Relaxed structures: amorphous Zr41Hf32Al27 oxide

A learned potential made each cell by melting and quenching, and DFT then relaxed it at 0 K.

A cell of the glass, with its volume free (Al10Hf11O67Zr15), relaxed in r2SCAN+rVV10:
103
Lattice="10.7972 0 0 0 10.7972 0 0 0 10.7972" pbc="T T T"
O 1.391 2.482 0.098
O 9.591 0.582 0.273
O 5.352 9.935 0.384
O 5.457 1.972 0.54
O 3.815 7.573 0.635
O 1.712 5.232 0.663
O 9.737 7.825 0.685
O 7.614 3.42 0.909
O 10.212 3.981 1.002
O 5.725 5.312 1.164
Hf 3.722 5.714 1.173
O 7.063 7.941 1.366
O 7.38 0.361 1.733
Zr 1.703 0.317 1.758
Al 6.484 9.607 1.827
Zr 1.395 3.474 2.114
O 8.337 6.033 2.086
Hf 6.647 2.143 2.154
O 0.204 1.636 2.3
Al 8.835 7.8 2.256
O 0.053 9.834 2.339
O 2.93 1.854 2.416
Hf 9.331 0.407 2.651
Zr 9.011 4.175 2.655
O 2.532 9.588 2.75
O 3.121 4.621 2.8
Zr 6.479 6.067 3.013
O 8.179 9.325 3.011
O 8.532 2.226 3.138
O 4.653 6.874 3.126
O 5.303 9.602 3.144
O 6.764 4.053 3.345
O 0.15 4.557 3.259
Al 3.804 8.492 3.34
O 9.963 7.548 3.599
O 2.363 7.254 3.739
O 5.6 1.74 3.859
Hf 0.883 8.613 3.882
Al 3.204 2.325 4.128
O 1.56 2.863 4.279
O 7.408 7.284 4.545
O 9.087 4.81 4.694
Zr 3.5 5.625 4.677
O 9.367 10.792 4.676
Al 8.213 9.404 4.816
Hf 5.182 10.736 4.932
O 4.101 3.585 5.039
O 3.783 9.1 5.049
O 1.025 10.197 5.146
O 3.372 0.971 5.212
Hf 6.106 3.387 5.198
O 5.679 5.482 5.192
Zr 0.199 3.924 5.298
Zr 9.394 6.72 5.539
O 1.817 5.171 5.675
O 0.425 7.599 5.704
O 6.849 10.082 5.658
Al 2.595 10.268 5.967
Al 6.56 6.732 6.067
O 10.387 2.306 6.343
O 8.811 8.624 6.313
O 5.703 1.687 6.379
Zr 10.46 0.365 6.516
O 3.595 6.755 6.492
O 7.506 3.504 6.729
O 10.407 5.388 6.877
O 5.865 8.047 6.93
O 4.345 10.328 6.939
O 7.926 6.172 7.002
Zr 1.616 6.713 7.055
Al 4.119 8.456 7.066
O 2.224 8.786 7.099
O 2.003 0.58 7.322
O 8.533 0.306 7.382
Hf 3.931 1.575 7.555
Hf 7.255 1.779 7.845
Zr 7.343 9.315 7.805
O 2.85 3.181 7.876
Zr 8.858 4.629 8.131
O 0.017 10.385 8.473
O 5.544 2.523 8.831
O 6.46 0.094 8.876
O 1.633 5.784 8.888
O 3.822 8.664 8.906
Zr 2.189 9.981 8.882
O 0.008 3.665 9.033
O 8.43 2.777 9.16
O 8.639 8.694 9.273
O 3.693 0.647 9.375
Hf 2.073 3.87 9.498
O 7.162 5.201 9.457
O 9.519 6.044 9.521
O 6.286 7.923 9.503
O 0.901 8.194 9.604
Al 5.289 0.629 10.167
Zr 10.219 9.64 10.232
Zr 7.796 7.019 10.344
Al 4.813 8.459 10.314
Hf 5.996 3.848 10.396
O 3.957 4.402 10.373
Zr 0.417 6.498 10.441
Hf 10.061 2.525 10.508
O 1.444 10.373 10.743

A cell of the glass, with its volume free (Al8Hf12O64Zr14), relaxed in r2SCAN+rVV10:
98
Lattice="10.5179 0 0 0 10.5179 0 0 0 10.5179" pbc="T T T"
Al 4.158 4.931 0.025
O 0.619 2.466 0.123
O 2.896 7.916 0.106
O 0.348 8.526 0.1
O 7.369 4.642 0.177
O 2.48 4.295 0.275
O 5.121 9.114 0.345
O 2.516 0.186 0.441
O 5.228 6.43 0.5
Zr 8.923 8.88 0.462
O 8.369 2.319 0.697
Hf 1.305 7.006 1.001
O 9.915 0.333 1.102
Zr 4.478 0.408 1.16
Hf 1.204 1.198 1.601
O 0.521 5.164 1.559
O 6.107 1.79 1.748
O 4.504 4.204 1.663
Zr 7.101 6.059 1.674
O 7.576 9.65 1.775
Hf 4.329 7.874 1.863
Hf 8.151 1.015 2.198
O 3.334 1.87 2.217
O 2.929 6.393 2.213
Zr 2.45 4.393 2.415
O 8.683 7.302 2.436
O 4.096 9.675 2.662
O 6.061 7.497 2.762
O 1.149 2.787 2.944
O 0.843 7.809 2.889
O 6.624 4.756 3.133
Zr 5.259 3.177 3.245
O 1.474 0.161 3.306
O 9.431 1.839 3.462
O 9.133 4.776 3.545
Zr 7.512 8.746 3.745
Al 10.275 3.447 3.897
Zr 10.04 6.61 3.905
O 7.334 0.325 4.017
O 9.405 9.413 4.112
O 3.412 3.724 4.194
Zr 2.787 1.475 4.297
O 1.031 4.891 4.296
O 4.773 1.444 4.479
Hf 1.364 9.093 4.542
O 6.569 3.033 4.847
O 3.01 8.02 4.934
O 8.183 6.847 5.003
Hf 7.752 4.592 5.089
Zr 8.959 0.753 5.241
O 6.128 8.666 5.374
O 9.48 3.16 5.515
Al 2.017 4.191 5.638
O 0.241 7.663 5.585
O 2.76 10.42 5.615
O 1.746 2.406 5.845
Al 5.811 1.79 5.897
O 6.154 5.467 5.982
O 0.309 10.436 5.985
Zr 4.232 8.965 6.172
O 7.469 1.389 6.454
O 3.153 5.097 6.616
Zr 6.959 7.306 6.73
O 8.378 9.636 6.71
O 5.221 0.385 7.035
O 0.773 4.694 7.021
Al 1.179 1.115 7.116
O 4.864 2.836 7.092
O 8.368 4.721 7.149
O 4.768 7.207 7.119
Hf 10.123 8.727 7.232
Al 9.837 3.686 7.265
Hf 4.947 4.908 7.513
O 10.25 2.013 7.731
O 8.893 7.282 7.884
O 1.416 7.994 7.924
Hf 7.119 0.093 7.993
Hf 1.889 6.093 7.98
O 2.567 1.052 8.236
Al 4.261 1.466 8.152
O 6.461 8.729 8.302
O 3.723 9.137 8.314
O 6.449 6.1 8.498
O 0.346 10.288 8.528
O 7.591 2 8.879
O 3.66 5.917 9.013
Zr 8.371 5.611 9.094
O 9.716 3.973 9.257
Zr 4.958 7.73 9.256
Zr 2.052 9.536 9.342
O 5.117 3.929 9.426
O 8.45 10.215 9.539
O 5.117 1.239 9.723
Hf 9.535 1.586 9.662
O 0.802 5.927 9.654
Hf 6.525 2.768 10.36
Al 0.66 4.268 10.436
O 8.119 7.114 10.502

A cell of the glass, with its volume free (Al10Hf11O65Zr14), relaxed in r2SCAN+rVV10:
100
Lattice="10.5932 0 0 0 10.5932 0 0 0 10.5932" pbc="T T T"
O 8.718 9.559 0.148
O 3.097 0.293 0.278
O 10.46 6.163 0.368
Zr 6.838 10.354 0.369
Zr 0.911 1.282 0.457
Hf 8.972 7.596 0.626
Zr 4.445 2.113 0.745
Al 5.145 7.867 0.842
O 0.243 3.334 0.908
O 7.666 4.431 0.951
Al 4.557 5.123 1.026
O 6.98 7.873 1.211
O 3.201 8.199 1.175
O 6.389 1.713 1.272
O 0.592 8.287 1.421
O 2.465 2.506 1.468
O 2.802 5.199 1.46
Al 3.453 10.009 1.83
O 10.471 0.424 1.921
O 5.168 9.502 1.921
Al 1.46 4.033 2.001
O 5.135 6.465 2.226
O 4.999 3.835 2.32
Hf 7.124 3.214 2.447
Hf 2.151 6.906 2.413
O 7.594 10.487 2.367
O 4.19 1.04 2.696
O 8.918 7.059 2.673
O 0.726 5.551 2.835
Al 0.604 9.478 2.753
O 8.897 2.39 2.928
O 2.155 10.264 2.958
Al 9.036 0.514 3.103
Hf 6.954 7.13 3.154
O 1.095 3.174 3.52
O 6.966 5.006 3.527
Zr 5.863 0.039 3.557
Zr 2.58 1.824 3.913
O 1.153 7.919 3.937
O 9.866 9.588 3.883
Hf 4.758 5.075 4.027
O 3.277 6.552 4.052
O 6.833 8.862 4.15
O 6.463 1.897 4.178
Zr 10.127 6.492 4.273
O 9.361 4.662 4.538
Hf 10.075 2.744 4.702
O 3.448 3.639 4.658
O 8.864 0.934 4.927
O 0.875 1.169 4.877
O 4.497 9.711 4.94
O 5.895 6.665 4.982
O 8.48 6.877 5.525
O 5.697 4.22 5.587
Hf 7.567 4.972 5.6
Zr 2.39 7.441 5.662
O 3.417 1.433 5.783
Al 7.223 1.583 5.775
Hf 10.437 10.236 5.754
Zr 5.971 8.529 5.991
O 0.646 6.428 6.149
O 8.271 2.995 6.198
O 1.85 9.479 6.168
Al 3.447 10.326 6.259
O 6.717 10.548 6.368
O 0.253 3.464 6.473
Hf 4.237 3.224 6.61
O 3.073 5.706 6.642
O 4.111 7.949 6.771
O 5.907 2.172 7.144
O 9.481 9.034 7.069
O 9.996 0.916 7.28
Hf 1.417 4.805 7.497
O 7.812 5.32 7.529
Zr 8.63 7.197 7.747
O 6.869 7.976 7.725
O 4.381 10.42 7.756
Hf 9.497 2.791 7.936
O 2.728 3.395 7.906
Al 6.017 0.645 8.032
O 5.145 5.034 8.032
Zr 3.947 6.658 8.385
O 10.455 4.399 8.778
Zr 9.555 10.204 8.901
O 7.539 0.294 8.973
O 2.015 6.261 8.972
O 3.022 8.579 9.127
O 8.04 3.403 9.22
O 10.001 8.018 9.235
Zr 6.636 4.833 9.349
Al 4.032 10.035 9.474
O 10.09 1.658 9.645
O 5.213 0.949 9.753
O 8.092 6.349 9.781
O 0.818 10.079 9.866
Zr 1.328 8.027 10.03
O 5.413 9.065 10.092
O 4.936 6.395 10.321
O 4.989 3.832 10.42
Zr 9.509 4.487 10.592

A cell of the glass, with its volume free (Al10Hf11O67Zr15), relaxed in r2SCAN+rVV10:
103
Lattice="10.7001 0 0 0 10.7001 0 0 0 10.7001" pbc="T T T"
Hf 9.067 10.172 0.11
Zr 4.709 0.85 0.304
Zr 7.089 5.809 0.324
Hf 7.474 2.507 0.362
Al 2.693 3.125 0.358
O 0.446 6.179 0.438
O 9.397 1.501 0.521
Zr 4.932 8.248 0.549
Hf 1.641 9.532 0.728
O 1.254 2.269 0.904
O 6.04 4.064 0.883
O 2.816 7.873 1.018
O 3.025 4.752 1.087
O 10.469 8.712 1.328
O 3.256 10.593 1.392
O 6.373 1.067 1.499
O 3.871 2.437 1.584
O 8.395 6.077 1.864
O 5.497 6.425 1.876
O 8.289 9.843 1.938
O 8.272 3.35 2.017
Zr 10.27 2.757 2.08
O 5.565 9.001 2.335
Zr 4.712 4.427 2.372
O 1.1 10.661 2.443
Zr 10.387 6.629 2.458
O 10.407 4.604 2.897
Zr 2.655 1.271 3.013
Hf 10.07 9.863 3.077
O 1.643 6.174 3.18
Hf 6.745 10.396 3.166
O 9.632 1.178 3.31
O 1.22 2.672 3.461
O 6.185 3.755 3.585
Hf 8.075 4.831 3.635
Zr 5.396 7.452 3.79
O 0.395 8.302 3.804
O 3.621 3.175 3.961
O 4.415 0.554 4.074
O 4.123 5.791 4.056
Al 1.947 7.575 4.226
O 3.393 8.549 4.235
Zr 1.674 4.438 4.295
O 6.872 1.304 4.391
O 6.81 6.265 4.372
O 9.485 6.353 4.385
O 8.551 9.874 4.464
O 6.224 9.107 4.835
Hf 5.304 2.437 4.884
O 8.685 3.41 4.905
O 2.077 0.463 5.072
Hf 8.767 1.327 5.148
Al 3.527 10.082 5.174
Al 4.381 5.336 5.744
O 1.585 6.867 5.8
O 10.494 1.957 5.898
O 0.306 4.593 5.871
O 2.844 4.556 6.035
Al 7.626 9.198 5.988
O 5.606 4.09 6.125
Hf 10.129 6.661 6.322
Al 1.245 1.183 6.499
Al 9.628 3.522 6.519
O 8.313 0.039 6.668
O 8.477 7.791 6.681
O 5.208 1.444 6.806
O 4.382 6.755 6.773
O 3.368 9.537 6.823
O 8.698 5.075 6.961
O 0.388 8.487 7.145
O 2.33 2.399 7.226
O 7.892 2.478 7.184
Zr 2.388 7.97 7.412
Zr 1.561 4.481 7.642
Hf 7.036 4.299 7.727
O 6.645 9.311 7.7
O 0.613 0.482 7.977
Zr 6.873 0.659 7.956
O 10.551 3.259 8.079
Zr 4.095 2.451 8.21
O 0.165 5.905 8.265
Al 4.645 6.07 8.426
O 6.458 6.208 8.363
O 4.729 4.284 8.491
O 2.731 6.138 8.506
Hf 7.709 7.825 8.632
Al 0.271 9.556 8.591
O 9.326 9.017 9.173
O 5.73 1.866 9.449
O 1.726 8.676 9.38
O 1.906 3.915 9.612
O 7.527 3.982 9.649
O 7.775 0.563 9.743
Zr 0.279 2.129 9.709
Al 10.133 5.388 9.85
O 8.672 6.327 9.786
O 3.166 1.758 9.883
O 4.515 6.61 10.108
O 4.85 9.812 10.069
O 0.317 10.627 10.286
O 6.845 7.912 10.534
O 10.051 3.77 10.599
Zr 2.386 6.22 10.568
